Relaxed point defects in PbCa3O4 (I4/mmm)

Each is one defect in a periodic cell, named by the atoms that it adds and removes. Nearby atoms may have rearranged, and its site needn't be the most stable one. Unless it was free, the lattice is the bulk crystal's, which may come from another functional.

O in place of one Pb atom (Ca24O33Pb7, charge -4), loosely relaxed in r2SCAN:
64
Lattice="-9.8413 0 0 0 -9.8413 0 -4.9207 -4.9207 9.8316" pbc="T T T"
O -4.748 -7.449 0.029
Pb -5.003 -4.988 0.025
Pb -4.897 -9.861 0.096
Ca -7.914 -7.696 0.064
O -9.39 -8.763 1.394
Ca -1.425 -9.752 1.808
O -2.299 -7.368 2.243
Ca -9.791 -2.701 2.205
O -7.332 -2.56 2.165
O -2.403 -2.591 2.184
Ca -7.717 -9.906 2.308
O -7.25 -7.189 2.319
Ca -4.939 -7.495 2.383
Ca -2.487 -4.955 2.394
Ca -7.316 -4.908 2.392
Ca -4.939 -2.373 2.394
O -5.246 -9.839 2.635
O -4.842 -4.913 2.577
Ca -9.792 -7.14 2.661
O -9.766 -4.903 2.74
O -9.74 -10.648 3.144
Pb -2.358 -2.388 4.712
Pb -7.531 -12.258 4.839
Ca -4.903 -4.889 4.836
O -4.969 -2.423 4.799
Ca -4.96 -9.84 4.887
Pb -2.496 -7.463 4.891
Pb -7.351 -7.394 4.885
O -4.998 -7.386 4.87
O -7.353 -4.874 4.898
O -2.438 -4.87 4.87
O -9.93 -7.451 5.016
Ca -9.855 -4.909 5.032
Ca -9.881 -9.895 5.126
O -12.32 -9.811 5.15
O -7.41 -9.797 5.105
O -9.913 -12.488 5.308
O -4.897 -4.907 7.062
Ca -4.938 -12.374 7.178
O -4.95 -9.714 7.253
O -9.843 -5.01 7.321
O -7.431 -12.324 7.354
Ca -12.375 -9.92 7.449
O -9.864 -9.873 7.393
Ca -7.384 -9.869 7.406
O -12.318 -7.384 7.42
Ca -9.862 -7.381 7.42
O -7.386 -7.394 7.446
Ca -4.931 -7.251 7.404
Ca -12.366 -4.905 7.37
Ca -7.295 -4.908 7.355
O -12.363 -12.353 7.497
Ca -9.922 -12.395 7.537
O -5.085 -11.953 9.291
O -7.304 -4.93 9.606
Ca -7.264 -12.367 9.73
Pb -5.005 -9.792 9.719
Ca -12.376 -7.31 9.735
Ca -7.352 -7.312 9.75
O -4.925 -7.23 9.726
O -12.152 -5.004 9.67
O -7.599 -9.867 9.766
O -12.546 -9.785 9.779
O -9.824 -7.441 9.77

O in place of one Pb atom (Ca24O33Pb7, charge -3, atomic moments summing to 0.9 μB), loosely relaxed in r2SCAN:
64
Lattice="-9.8413 0 0 0 -9.8413 0 -4.9207 -4.9207 9.8316" pbc="T T T"
Ca -7.524 -7.507 0
O -5.044 -7.366 0.01
Ca -2.411 -7.293 0.015
Pb -9.772 -5.04 0.007
Pb -4.937 -4.95 0.001
Ca -2.51 -2.561 0.003
O -7.533 -0.015 0.016
O -2.872 -9.459 0.097
O -1.077 -0.922 0.132
Ca -9.884 -2.131 2.024
Ca -2.324 -9.824 2.23
O -7.412 -7.374 2.321
O -2.46 -7.324 2.334
O -2.504 -2.478 2.327
O -7.395 -2.407 2.291
Ca -7.463 -9.817 2.419
Ca -9.846 -7.454 2.394
Ca -4.937 -7.401 2.426
Ca -7.441 -4.879 2.409
Ca -4.93 -2.422 2.447
Ca -2.411 -4.896 2.467
O -4.968 -9.834 2.598
O -9.863 -4.977 2.583
O -4.941 -4.913 2.555
O -9.811 -9.768 2.753
O -7.388 -4.897 4.753
Ca -4.907 -9.834 4.905
Pb -12.291 -7.381 4.898
O -4.885 -7.383 4.875
Pb -7.376 -7.331 4.944
Ca -9.816 -4.883 4.918
Ca -4.936 -4.911 4.863
O -2.463 -4.903 4.863
Pb -7.411 -2.481 4.928
Pb -12.267 -2.444 4.874
O -4.875 -2.448 4.876
O -12.303 -9.828 4.977
Ca -9.836 -9.849 4.973
O -7.377 -9.816 4.964
O -9.798 -7.356 4.974
O -9.797 -12.292 5.066
O -4.869 -4.907 7.1
O -4.919 -9.844 7.224
O -9.952 -4.919 7.248
O -9.843 -9.829 7.283
Ca -9.827 -12.367 7.426
Ca -4.909 -12.356 7.41
Ca -12.304 -9.841 7.392
Ca -7.349 -9.837 7.368
Ca -9.824 -7.315 7.378
Ca -12.401 -4.912 7.427
O -12.33 -12.297 7.514
O -7.345 -12.273 7.521
O -12.27 -7.37 7.486
O -7.376 -7.384 7.524
Ca -4.885 -7.322 7.478
Ca -7.02 -4.965 7.888
O -14.525 -7.699 9.71
Pb -10.009 -14.735 9.825
O -4.986 -12.41 9.803
O -12.183 -9.842 9.813
O -7.248 -9.823 9.829
O -9.834 -7.382 9.827
Ca -12.289 -7.32 9.804

Ca in place of one O atom (Ca25O31Pb8, charge +2), relaxed in r2SCAN:
64
Lattice="-9.8413 0 0 0 -9.8413 0 -4.9207 -4.9207 9.8316" pbc="T T T"
O -7.617 -4.975 0.04
Pb -5.048 -4.774 0.039
Ca -2.355 -2.451 0.016
O -4.818 -2.224 0.008
Ca -7.34 -7.347 0.052
O -5.093 -7.107 0.133
O -2.761 -4.876 0.082
Ca -7.361 -2.518 0.05
O -9.722 -2.144 0.103
O -7.224 -0.104 0.124
Ca -2.92 -7.133 0.187
Pb -9.486 -9.882 0.453
O -2.391 -2.445 2.348
Ca -2.445 -9.803 2.431
O -7.433 -7.427 2.379
O -2.474 -7.377 2.381
O -7.349 -2.503 2.41
Ca -4.89 -2.448 2.416
O -4.873 -9.786 2.537
Ca -5.004 -7.325 2.537
Ca -7.43 -4.966 2.47
Ca -2.468 -4.916 2.473
Ca -9.772 -2.583 2.453
Ca -7.24 -9.894 2.578
Ca -9.859 -7.347 2.587
O -9.866 -4.986 2.596
O -4.931 -4.918 2.568
O -9.755 -9.944 2.655
Pb -12.16 -2.457 4.718
O -4.841 -2.375 4.691
Ca -4.868 -9.753 4.842
O -7.336 -10.009 4.936
O -12.264 -9.89 4.867
Ca -9.809 -9.873 4.938
Pb -7.388 -7.46 4.912
O -9.855 -7.403 4.919
Pb -2.478 -7.381 4.949
O -4.936 -7.327 4.946
O -7.444 -5.094 4.88
Ca -9.892 -4.957 4.902
O -2.488 -4.952 4.907
Ca -4.931 -4.918 4.88
O -9.76 -2.493 4.883
Pb -7.339 -2.507 4.932
Ca -4.446 -12.078 6.841
O -4.818 -9.844 7.129
O -9.841 -9.834 7.229
Ca -7.601 -5.155 7.188
O -9.894 -4.989 7.2
O -4.931 -4.695 7.173
Ca -9.896 -12.285 7.353
Ca -7.395 -9.856 7.398
Ca -12.243 -9.78 7.401
Ca -9.877 -7.421 7.388
Ca -4.897 -7.416 7.443
Ca -12.3 -4.922 7.378
O -7.361 -7.403 7.538
O -12.219 -12.308 7.588
O -12.305 -7.379 7.577
O -7.592 -12.22 7.657
Ca -5.994 -13.294 8.592
Pb -5.017 -10.046 9.73
Pb -9.784 -14.733 9.822
O -7.206 -14.67 9.781

Ca in place of one O atom (Ca25O31Pb8, charge +4), loosely relaxed in r2SCAN:
64
Lattice="-9.8413 0 0 0 -9.8413 0 -4.9207 -4.9207 9.8316" pbc="T T T"
Ca -7.172 -7.408 0.034
O -7.109 -4.977 0.024
Ca -7.301 -2.379 0.021
Ca -2.507 -2.388 0.046
O -7.552 -0.033 0.028
Pb -9.858 -9.64 0.089
Ca -2.713 -7.528 0.128
O -1.828 -5.213 0.082
O -0.09 -2.033 0.133
O -2.529 -0.062 0.051
Pb -9.639 -4.289 0.47
O -7.481 -7.385 2.307
O -2.444 -7.436 2.369
O -7.441 -2.477 2.379
Ca -4.889 -2.491 2.394
O -2.405 -2.517 2.428
O -4.948 -9.855 2.538
Ca -2.508 -9.859 2.519
Ca -7.389 -9.802 2.476
Ca -4.928 -7.447 2.483
Ca -7.296 -4.974 2.5
O -4.921 -5.027 2.495
Ca -2.454 -4.998 2.481
O -9.864 -9.769 2.553
O -9.832 -4.857 2.614
Ca -9.866 -2.245 2.627
Ca -9.867 -7.386 2.685
O -4.686 -2.544 4.605
Pb -7.38 -2.446 4.745
O -4.872 -7.48 4.846
Ca -4.883 -5.162 4.764
O -9.645 -12.25 4.915
O -2.477 -9.997 4.897
Ca -4.916 -9.89 4.873
O -7.436 -9.806 4.893
O -2.49 -5.045 4.889
O -7.345 -4.866 4.922
Pb -12.26 -2.505 4.892
Ca -9.866 -9.815 4.959
Pb -12.315 -7.448 4.994
O -9.787 -7.352 4.963
Pb -7.375 -7.397 4.95
Ca -9.837 -4.899 4.958
Ca -5.069 -12.845 6.659
O -9.889 -9.921 7.248
O -5.007 -9.793 7.192
O -4.959 -5.133 7.175
Ca -9.612 -12.308 7.316
Ca -7.428 -9.767 7.301
O -9.854 -4.865 7.255
Ca -12.357 -9.896 7.389
Ca -9.888 -7.394 7.383
Ca -4.937 -7.431 7.359
Ca -12.378 -4.966 7.389
Ca -7.394 -5.043 7.393
O -12.344 -7.401 7.577
O -7.435 -7.434 7.582
O -7.125 -12.314 7.715
O -13.062 -12.259 7.834
Ca -5.227 -11.344 8.669
O -9.842 -12.193 9.739
Pb -9.787 -9.828 9.8
O -9.861 -7.278 9.828
Pb -9.876 -4.957 9.822

Ca in place of one O atom (Ca25O31Pb8, charge -2), loosely relaxed in r2SCAN:
64
Lattice="-9.8413 0 0 0 -9.8413 0 -4.9207 -4.9207 9.8316" pbc="T T T"
O -2.144 -9.781 0.01
Ca -7.358 -7.434 0.045
O -2.747 -4.846 0.005
Pb -5.068 -4.722 0.049
O -5.095 -7.036 0.108
O -7.624 -5.063 0.068
Ca -7.548 -2.617 0.056
Ca -2.902 -7.113 0.179
Pb -9.219 -0.264 0.27
Ca -4.879 -2.429 2.332
O -2.412 -2.371 2.275
Ca -2.429 -9.796 2.376
O -7.405 -7.398 2.421
O -2.56 -7.344 2.398
Ca -2.293 -4.886 2.396
O -7.3 -2.549 2.429
Ca -7.3 -9.873 2.483
O -4.909 -9.738 2.476
Ca -5 -7.263 2.497
Ca -7.627 -4.964 2.466
O -4.845 -4.876 2.511
Ca -9.787 -2.375 2.496
Ca -9.873 -7.549 2.638
O -9.893 -4.622 2.883
O -10.151 -9.767 2.998
O -4.799 -2.29 4.564
Ca -4.889 -9.724 4.737
Pb -12.142 -2.492 4.687
O -7.477 -5.14 4.848
Ca -4.897 -4.875 4.773
O -7.391 -10.049 4.89
Pb -7.372 -7.449 4.945
Pb -2.484 -7.421 4.948
O -4.878 -7.239 4.855
Pb -7.319 -2.504 4.921
O -9.788 -7.341 5.046
O -2.508 -5.147 5.007
Ca -9.917 -4.941 5.009
O -9.713 -12.227 5.054
O -12.386 -10.125 5.1
Ca -9.829 -9.859 5.099
Ca -4.471 -11.938 6.763
O -4.938 -9.625 6.903
O -5.181 -4.339 6.862
Ca -7.495 -5.014 7.158
O -9.864 -4.933 7.271
Ca -9.896 -12.249 7.414
O -9.862 -9.789 7.369
Ca -9.861 -7.358 7.449
O -12.218 -12.301 7.513
Ca -7.274 -9.869 7.45
Ca -12.355 -9.805 7.458
Ca -4.905 -7.437 7.455
O -7.364 -7.32 7.505
Ca -12.373 -4.908 7.456
O -12.289 -7.415 7.564
O -7.606 -12.277 7.71
Ca -5.829 -13.285 8.705
O -4.995 -8.224 9.729
O -11.836 -14.75 9.811
Pb -9.637 -14.694 9.778
Pb -5.007 -10.503 9.83
Ca -7.183 -7.352 9.809
O -9.653 -7.1 9.804

Ca in place of one O atom (Ca25O31Pb8, charge -4), relaxed in r2SCAN:
64
Lattice="-9.8413 0 0 0 -9.8413 0 -4.9207 -4.9207 9.8316" pbc="T T T"
Ca -7.075 -7.387 0.036
Pb -9.781 -6.405 0.022
O -7.23 -4.626 0.047
O -5.002 -2.599 0.021
Ca -7.511 -2.388 0.035
Ca -2.269 -2.394 0.037
O -4.857 -7.668 0.124
O -2.568 -4.652 0.095
Pb -9.171 -9.654 0.223
O -2.188 -9.866 0.299
Ca -2.797 -6.872 0.268
Ca -7.829 -4.909 2.249
O -2.526 -2.341 2.325
Ca -9.833 -2.225 2.291
Ca -2.292 -4.78 2.376
Ca -4.908 -2.474 2.382
O -7.368 -2.385 2.429
Ca -7.233 -9.848 2.462
O -4.887 -9.801 2.518
Ca -2.476 -9.78 2.516
O -7.228 -7.429 2.477
Ca -4.896 -7.309 2.497
O -2.558 -7.313 2.512
O -4.792 -4.855 2.49
Ca -9.91 -7.629 2.672
O -9.985 -4.438 2.806
O -10.158 -9.841 3.041
O -7.571 -4.997 4.594
Ca -4.897 -4.887 4.717
Pb -12.132 -2.401 4.723
O -4.681 -2.377 4.697
O -7.351 -9.902 4.841
Ca -4.874 -9.787 4.822
Pb -7.295 -7.479 4.812
O -4.82 -7.29 4.816
Ca -9.971 -4.844 4.897
Pb -7.357 -2.48 4.904
Pb -12.323 -7.379 4.992
O -9.708 -7.295 5.045
O -2.542 -5.042 5.02
O -9.606 -12.198 5.125
O -2.561 -9.998 5.06
Ca -9.774 -9.853 5.135
Ca -7.635 -5.285 6.788
O -5.446 -4.717 6.812
Ca -4.505 -12.163 6.983
O -4.901 -9.596 6.989
O -9.868 -4.886 7.191
O -10.032 -9.705 7.34
Ca -9.844 -12.225 7.422
Ca -12.234 -4.872 7.437
O -12.145 -12.296 7.453
Ca -9.91 -7.42 7.46
O -12.349 -7.256 7.546
O -7.648 -12.099 7.641
Ca -12.48 -9.753 7.587
O -7.437 -7.373 7.582
Ca -4.932 -7.259 7.559
Ca -7.059 -9.815 7.658
Ca -6.327 -13.591 8.566
O -11.773 -14.677 9.778
Pb -9.926 -9.75 9.828
O -4.943 -7.609 9.811
Pb -9.544 -5.001 9.765

Ca in place of one O atom (Ca25O31Pb8, charge +3, atomic moments summing to 0.4 μB), loosely relaxed in r2SCAN:
64
Lattice="-9.8413 0 0 0 -9.8413 0 -4.9207 -4.9207 9.8316" pbc="T T T"
Pb -0.012 -5.088 0.005
O -7.444 -4.913 0.037
Pb -4.989 -4.819 0.009
Ca -7.314 -2.533 0.041
O -4.905 -2.439 0.005
Ca -2.433 -2.449 0.015
Pb -4.885 -0.006 0.003
Ca -7.318 -7.387 0.058
O -5.079 -7.361 0.115
O -2.477 -4.83 0.06
O -9.783 -2.644 0.089
O -7.27 -0.065 0.109
Ca -2.924 -7.103 0.185
Pb -9.544 -0.322 0.406
Ca -2.458 -9.783 2.439
O -7.439 -7.398 2.374
O -2.443 -7.351 2.358
O -7.377 -2.47 2.415
Ca -4.907 -2.439 2.424
O -2.407 -2.419 2.353
O -4.89 -9.775 2.541
Ca -5 -7.341 2.537
O -9.858 -4.962 2.541
Ca -7.395 -4.945 2.479
O -4.931 -4.916 2.544
Ca -2.476 -4.896 2.486
Ca -9.782 -2.595 2.536
O -9.771 -9.932 2.62
Ca -7.276 -9.861 2.561
Ca -9.845 -7.376 2.601
Pb -12.181 -2.428 4.731
O -4.853 -2.364 4.692
Ca -4.887 -9.732 4.845
Ca -9.819 -9.86 4.939
O -7.35 -9.947 4.927
O -2.446 -9.844 4.886
O -9.853 -7.393 4.912
Pb -7.394 -7.429 4.918
Pb -2.479 -7.357 4.944
O -4.935 -7.317 4.94
O -7.442 -5.03 4.865
Ca -9.893 -4.945 4.898
Ca -4.933 -4.9 4.868
O -2.486 -4.907 4.894
O -9.772 -2.485 4.9
Pb -7.35 -2.476 4.928
Ca -4.508 -12.048 6.828
O -9.853 -9.817 7.232
O -4.871 -9.794 7.194
Ca -7.586 -5.087 7.185
O -9.894 -4.94 7.196
O -4.959 -4.654 7.173
Ca -9.889 -12.288 7.354
Ca -12.253 -9.774 7.382
Ca -7.379 -9.827 7.383
Ca -9.887 -7.399 7.364
Ca -4.916 -7.394 7.378
Ca -12.31 -4.896 7.368
O -7.38 -7.358 7.54
O -12.267 -12.271 7.598
O -12.332 -7.346 7.563
O -7.506 -12.209 7.698
Ca -5.924 -13.294 8.689
O -7.228 -14.633 9.799

Ca in place of one O atom (Ca25O31Pb8, charge +1, atomic moments summing to 0.5 μB), relaxed in r2SCAN:
64
Lattice="-9.8413 0 0 0 -9.8413 0 -4.9207 -4.9207 9.8316" pbc="T T T"
O -7.67 -4.981 0.042
Ca -2.328 -2.503 0.011
O -4.785 -2.218 0.01
Ca -7.38 -7.337 0.055
O -5.117 -7.087 0.137
O -2.835 -4.902 0.079
Pb -5.079 -4.776 0.053
Ca -7.387 -2.532 0.06
O -9.731 -2.166 0.105
O -7.205 -0.103 0.123
Ca -2.929 -7.175 0.196
Pb -9.511 -9.886 0.426
O -2.375 -2.456 2.335
Ca -2.424 -9.81 2.407
O -7.43 -7.422 2.395
O -2.519 -7.38 2.423
O -7.349 -2.502 2.405
Ca -4.888 -2.46 2.397
O -4.874 -9.793 2.493
Ca -5.015 -7.307 2.527
Ca -7.471 -4.965 2.48
Ca -2.429 -4.937 2.469
Ca -9.767 -2.608 2.454
O -9.749 -9.948 2.644
Ca -7.257 -9.883 2.558
Ca -9.869 -7.315 2.616
O -4.935 -4.909 2.559
O -9.841 -4.944 2.756
Pb -12.153 -2.469 4.696
O -4.906 -2.365 4.657
O -12.212 -9.979 4.787
Ca -4.863 -9.736 4.771
O -7.326 -9.984 4.922
Ca -9.807 -9.87 4.934
Pb -7.398 -7.441 4.938
O -5.009 -7.296 4.893
O -7.423 -5.07 4.924
O -2.491 -5.049 4.931
Ca -4.936 -4.905 4.878
O -9.808 -2.469 4.906
Pb -7.339 -2.499 4.93
O -9.926 -7.404 4.959
Pb -2.498 -7.401 4.964
Ca -9.894 -4.958 4.969
Ca -4.388 -11.98 6.796
O -4.67 -9.724 6.952
O -9.82 -9.828 7.23
O -9.88 -4.992 7.245
O -4.905 -4.661 7.157
Ca -7.56 -5.124 7.25
Ca -9.907 -12.27 7.363
Ca -7.38 -9.88 7.412
Ca -12.233 -9.767 7.42
Ca -4.881 -7.455 7.442
Ca -9.861 -7.414 7.409
Ca -12.31 -4.929 7.4
O -7.344 -7.409 7.543
O -12.196 -12.308 7.589
O -7.632 -12.269 7.65
O -12.274 -7.365 7.605
Ca -5.928 -13.201 8.573
Pb -5.077 -10.233 9.708
Pb -9.783 -14.732 9.821
O -7.161 -14.641 9.779

Ca in place of one O atom (Ca25O31Pb8, charge -1, atomic moments summing to 0.5 μB), loosely relaxed in r2SCAN:
64
Lattice="-9.8413 0 0 0 -9.8413 0 -4.9207 -4.9207 9.8316" pbc="T T T"
O -2.17 -9.825 0.014
Ca -7.36 -7.437 0.033
O -2.777 -4.825 0.014
Pb -5.078 -4.72 0.036
O -5.113 -7.023 0.095
O -7.688 -5.053 0.07
Ca -7.466 -2.576 0.052
Ca -2.935 -7.091 0.164
Pb -9.197 -0.276 0.29
O -2.407 -2.409 2.293
Ca -2.409 -9.789 2.392
O -7.396 -7.394 2.401
O -2.543 -7.323 2.36
Ca -2.4 -4.889 2.441
O -7.287 -2.562 2.441
Ca -9.775 -2.455 2.431
Ca -4.878 -2.403 2.357
Ca -7.319 -9.866 2.521
O -4.908 -9.75 2.518
Ca -4.997 -7.302 2.506
Ca -7.503 -4.975 2.475
O -4.888 -4.894 2.523
Ca -9.868 -7.496 2.636
O -9.865 -4.847 2.729
O -10.111 -9.74 2.968
O -4.733 -2.301 4.596
Pb -12.151 -2.447 4.705
Ca -4.89 -9.724 4.798
O -7.472 -5.126 4.838
Ca -4.904 -4.892 4.8
O -7.385 -10.04 4.928
Pb -12.306 -7.4 4.948
Pb -7.377 -7.441 4.936
O -4.844 -7.274 4.904
O -2.507 -5.071 4.945
Ca -9.9 -4.937 4.949
Pb -7.315 -2.504 4.924
O -9.659 -12.286 4.982
O -9.757 -7.344 5.047
O -12.377 -10.028 5.077
Ca -9.824 -9.868 5.068
Ca -4.532 -12.003 6.793
O -5.198 -4.389 6.902
O -4.949 -9.711 7.044
Ca -7.501 -5.029 7.15
O -9.865 -4.917 7.234
Ca -9.891 -12.269 7.39
Ca -12.32 -9.812 7.435
O -9.853 -9.802 7.351
Ca -7.359 -9.849 7.418
Ca -9.866 -7.338 7.429
Ca -12.361 -4.9 7.437
O -12.233 -12.279 7.504
O -12.296 -7.412 7.548
Ca -4.911 -7.423 7.478
O -7.378 -7.341 7.501
O -7.565 -12.242 7.721
Ca -5.85 -13.321 8.767
Pb -9.645 -14.686 9.791
Pb -5.018 -10.355 9.826
O -5.001 -8.14 9.776
Ca -7.235 -7.335 9.814
O -9.685 -7.086 9.813
O -11.839 -4.9 9.788

Ca in place of one O atom (Ca25O31Pb8, charge -3, atomic moments summing to 0.5 μB), relaxed in r2SCAN:
64
Lattice="-9.8413 0 0 0 -9.8413 0 -4.9207 -4.9207 9.8316" pbc="T T T"
Ca -7.36 -7.403 0.039
O -7.457 -4.95 0.044
O -2.758 -4.793 0.026
O -5.116 -6.944 0.111
Pb -5.082 -4.655 0.066
Ca -7.568 -2.618 0.053
Ca -2.921 -7.042 0.169
Pb -9.216 -0.249 0.26
Ca -4.877 -2.425 2.324
O -2.418 -2.37 2.276
Ca -2.431 -9.803 2.353
O -7.383 -7.418 2.431
O -2.59 -7.362 2.394
Ca -7.674 -4.969 2.417
Ca -2.286 -4.88 2.367
O -7.304 -2.541 2.438
Ca -7.285 -9.87 2.463
O -4.9 -9.754 2.477
Ca -5.004 -7.25 2.493
O -4.839 -4.88 2.535
Ca -9.792 -2.374 2.491
Ca -9.864 -7.571 2.598
O -9.922 -4.611 2.893
O -10.159 -9.79 3.004
O -4.743 -2.3 4.571
Ca -4.876 -9.736 4.736
Pb -12.144 -2.484 4.685
O -7.507 -5.143 4.836
Ca -4.908 -4.877 4.781
O -7.371 -10.053 4.877
Pb -7.375 -7.462 4.937
Pb -2.489 -7.426 4.944
O -4.899 -7.245 4.858
Pb -7.321 -2.51 4.936
O -9.809 -7.343 5.038
O -2.526 -5.145 5.036
Ca -9.929 -4.944 5.013
O -9.672 -12.221 5.061
O -12.373 -10.125 5.099
Ca -9.817 -9.853 5.105
Ca -4.483 -11.963 6.803
O -4.923 -9.642 6.897
O -5.235 -4.338 6.863
Ca -7.505 -5.024 7.153
O -9.871 -4.959 7.276
Ca -9.911 -12.23 7.419
O -9.881 -9.797 7.37
O -12.208 -12.331 7.477
Ca -7.223 -9.882 7.509
Ca -12.368 -9.806 7.485
Ca -4.9 -7.465 7.486
Ca -9.858 -7.371 7.46
O -7.352 -7.34 7.495
Ca -12.35 -4.914 7.472
O -12.285 -7.408 7.551
O -7.662 -12.32 7.695
Ca -5.886 -13.295 8.731
O -4.983 -8.271 9.725
O -11.826 -14.717 9.826
Pb -9.623 -14.638 9.772
Pb -4.988 -10.66 9.819
Ca -7.172 -7.366 9.809
O -9.629 -6.998 9.798
O -7.082 -4.943 9.823

Pb in place of one O atom (Ca24O31Pb9, charge +4), relaxed in r2SCAN:
64
Lattice="-9.8413 0 0 0 -9.8413 0 -4.9207 -4.9207 9.8316" pbc="T T T"
Pb -9.836 -9.685 0.032
Ca -7.305 -7.402 0.013
Pb -4.907 -4.892 0.004
Ca -7.241 -2.328 0.005
O -2.262 -0.09 0.023
O -7.242 -0.014 0.012
Ca -2.966 -7.669 0.125
O -7.351 -4.887 0.082
O -9.753 -2.043 0.07
Pb -9.488 -4.257 0.472
O -7.449 -7.406 2.316
O -2.434 -7.444 2.293
O -2.396 -2.528 2.315
Ca -2.45 -5.017 2.441
O -7.434 -2.5 2.386
Ca -4.913 -2.487 2.416
Ca -7.371 -9.823 2.491
Ca -2.474 -9.845 2.5
Ca -5 -7.438 2.532
O -4.885 -5.031 2.547
O -4.929 -9.871 2.57
O -9.855 -9.797 2.588
Ca -7.277 -4.982 2.566
O -9.768 -4.922 2.595
Ca -9.837 -2.253 2.614
Ca -9.848 -7.41 2.651
O -5.124 -2.559 4.666
Ca -4.898 -5.079 4.83
Pb -2.434 -2.5 4.752
O -10.008 -12.282 4.91
O -7.396 -9.865 4.891
Ca -4.95 -9.891 4.879
O -2.475 -9.814 4.939
O -4.999 -7.482 4.946
O -9.916 -7.389 4.948
O -12.272 -4.881 4.883
Ca -9.831 -4.919 4.94
O -7.326 -4.937 4.929
Pb -7.408 -2.494 4.876
Ca -9.886 -9.82 4.953
Pb -7.402 -7.405 4.96
Pb -2.49 -7.418 4.955
Ca -4.644 -12.613 6.778
O -4.864 -5.024 7.199
O -9.814 -4.924 7.247
Ca -9.98 -12.309 7.325
O -4.974 -10.121 7.272
O -9.86 -9.893 7.254
Ca -7.48 -9.816 7.263
Ca -12.31 -9.887 7.375
Ca -9.844 -7.387 7.36
Ca -4.905 -7.36 7.366
Ca -12.25 -4.986 7.357
Ca -7.318 -4.96 7.362
O -12.313 -12.369 7.547
O -12.31 -7.445 7.538
O -7.345 -7.443 7.531
O -7.082 -12.348 7.727
Pb -5.566 -11.364 9.035
O -7.238 -10.106 9.744
O -10.013 -12.077 9.819
Ca -7.369 -7.331 9.829
O -9.815 -7.192 9.813
Pb -9.866 -4.953 9.818

Pb in place of one O atom (Ca24O31Pb9, charge -2), loosely relaxed in r2SCAN:
64
Lattice="-9.8413 0 0 0 -9.8413 0 -4.9207 -4.9207 9.8316" pbc="T T T"
Pb -4.922 -4.923 0.064
Ca -7.067 -9.855 2.24
Ca -2.736 -9.839 2.239
O -2.576 -7.257 2.196
O -7.241 -7.243 2.196
Ca -9.839 -7.088 2.242
Ca -9.874 -2.758 2.239
O -7.224 -2.581 2.2
O -2.566 -2.592 2.191
Ca -4.913 -7.329 2.473
Ca -7.327 -4.914 2.473
Ca -2.51 -4.927 2.472
Ca -4.904 -2.515 2.473
O -4.907 -4.92 2.621
Pb -9.793 -9.846 2.687
O -4.902 -9.84 2.769
O -9.839 -4.923 2.77
Pb -12.218 -12.218 4.829
Pb -7.488 -12.196 4.799
Pb -12.216 -7.467 4.824
Pb -7.482 -7.486 4.802
O -4.966 -12.283 4.906
O -4.942 -7.399 4.909
O -12.286 -4.926 4.912
O -7.403 -4.923 4.903
Ca -4.936 -4.922 4.852
Ca -4.913 -9.841 5.036
Ca -9.842 -4.921 5.036
O -7.268 -9.843 5.243
O -9.866 -7.292 5.25
O -9.886 -12.395 5.255
O -12.374 -9.843 5.263
Ca -9.88 -9.838 5.321
O -4.933 -4.914 6.995
Ca -4.933 -12.37 7.293
Ca -4.93 -7.312 7.294
Ca -12.373 -4.921 7.3
Ca -7.315 -4.918 7.286
O -4.922 -9.843 7.384
O -9.837 -4.92 7.384
O -12.322 -12.316 7.463
Ca -9.842 -12.337 7.475
O -7.377 -12.312 7.464
Ca -12.341 -9.843 7.485
O -9.841 -9.843 7.489
Ca -7.352 -9.844 7.463
O -12.321 -7.366 7.462
O -7.373 -7.369 7.46
Ca -9.842 -7.349 7.472
O -4.92 -12.24 9.712
Pb -4.925 -9.845 9.731
O -4.925 -7.447 9.713
O -12.211 -4.92 9.716
Pb -9.824 -4.925 9.728
O -7.418 -4.922 9.707
Pb -4.905 -4.922 9.744
Ca -12.312 -12.317 9.776
O -9.842 -12.321 9.809
Ca -7.367 -12.313 9.77
O -12.319 -9.834 9.813
O -7.383 -9.841 9.801
Ca -12.314 -7.368 9.778
O -9.838 -7.384 9.805
Ca -7.369 -7.373 9.767

Pb in place of one O atom (Ca24O31Pb9, charge +3, atomic moments summing to 0.7 μB), relaxed in r2SCAN:
64
Lattice="-9.8413 0 0 0 -9.8413 0 -4.9207 -4.9207 9.8316" pbc="T T T"
Ca -2.888 -7.621 0.002
Ca -7.287 -7.405 0.004
Pb -4.904 -4.891 0.006
O -7.267 -4.925 0.054
Pb -9.335 -4.169 0.686
O -2.447 -7.45 2.233
O -7.43 -7.419 2.294
O -7.414 -2.484 2.322
O -2.395 -2.526 2.295
Ca -2.431 -5.026 2.446
Ca -4.902 -2.485 2.412
Ca -7.376 -9.828 2.473
Ca -2.476 -9.843 2.463
Ca -4.953 -7.451 2.497
O -4.935 -9.879 2.579
O -9.866 -9.802 2.622
Ca -7.237 -5.022 2.618
O -4.889 -5.04 2.569
Ca -9.844 -7.441 2.662
O -9.816 -5.082 2.702
Ca -9.852 -2.206 2.654
O -4.883 -2.553 4.694
Pb -2.431 -2.51 4.796
O -9.812 -12.299 4.946
Ca -4.938 -9.889 4.879
O -7.418 -9.835 4.911
O -2.499 -9.84 4.941
O -4.935 -7.476 4.936
Ca -4.873 -5.066 4.854
O -12.295 -4.912 4.914
Pb -7.395 -2.487 4.884
Ca -9.887 -9.822 4.975
Pb -12.323 -7.432 4.966
O -9.856 -7.42 4.987
Pb -7.389 -7.426 4.974
Ca -9.839 -4.946 4.971
O -7.339 -4.911 4.955
Ca -4.814 -12.594 6.864
O -4.918 -5.006 7.212
Ca -9.917 -12.324 7.327
O -5.004 -10.078 7.254
O -9.904 -9.892 7.277
Ca -7.497 -9.884 7.289
O -9.873 -4.966 7.273
Ca -7.387 -4.964 7.349
Ca -12.327 -9.902 7.38
Ca -9.854 -7.408 7.372
Ca -4.935 -7.382 7.366
Ca -12.287 -4.963 7.356
O -12.401 -12.365 7.526
O -7.452 -12.372 7.521
O -7.395 -7.466 7.497
O -12.334 -7.448 7.506
Pb -5.414 -11.178 9.164
O -7.216 -10.052 9.74
O -4.922 -6.9 9.712
Pb -4.943 -14.576 9.782
O -9.983 -12.098 9.818
Ca -7.339 -7.351 9.809
Ca -12.16 -7.209 9.806
O -9.821 -7.205 9.806
Pb -9.853 -4.953 9.809
O -7.226 -4.993 9.819
O -12.18 -4.917 9.825
